Hexagonal Nb2Cu3Ni from first principles

This crystal was built from Nb2Cu3Al (P63/mmc; itself a constructed crystal) by replacing Al by Ni.

Structure relaxed by PBEsol in the program VASP. Relaxed separately: the machine-learned potential MACE-MPA-0.

Computing times, on virtual CPUs of a shared Intel Xeon server
Method | k-points | One run
PBEsol (VASP) | 8×8×4 | 3.1 min on 2 CPUs
r2SCAN (VASP) | 8×8×4 | 12 min on 2 CPUs
MACE-MPA-0 | n/a | under 1 s on 1 CPU
One run is the wall time to compute the 12-atom cell from scratch, at fixed geometry with those k-points, plus any analysis of its bands, orbitals and charges, which differs between methods.

The properties listed below are for a state with no moment on Ni. The density of states is a broadened average over interpolated bands, and can be 20% or more from the value at the Fermi level itself.

The crystal is hexagonal (P63/mmc). Its primitive cell in POSCAR format:
Nb2Cu3Ni
1.0
4.7739 0 0
-2.387 4.1343 0
0 0 7.9728
Ni Cu Nb
2 6 4
Direct
0 0 0
0 0 0.5
0.8318 0.6636 0.25
0.1682 0.3364 0.75
0.1682 0.8318 0.75
0.8318 0.1682 0.25
0.3364 0.1682 0.25
0.6636 0.8318 0.75
0.3333 0.6667 0.0488
0.6667 0.3333 0.9512
0.6667 0.3333 0.5488
0.3333 0.6667 0.4512

Formation energy (eV/atom): PBEsol gives 0.004, MACE-MPA-0 gives −0.005
Volume per atom (Å³): PBEsol gives 13.11, MACE-MPA-0 gives 13.72
Bulk modulus (GPa): MACE-MPA-0 gives 172
Density of states within 0.4 eV of E_F (states/eV per atom): PBEsol gives 1.01

It has no band gap in PBEsol.

At 0 K, MACE-MPA-0 finds no imaginary vibration in a supercell of 48 atoms.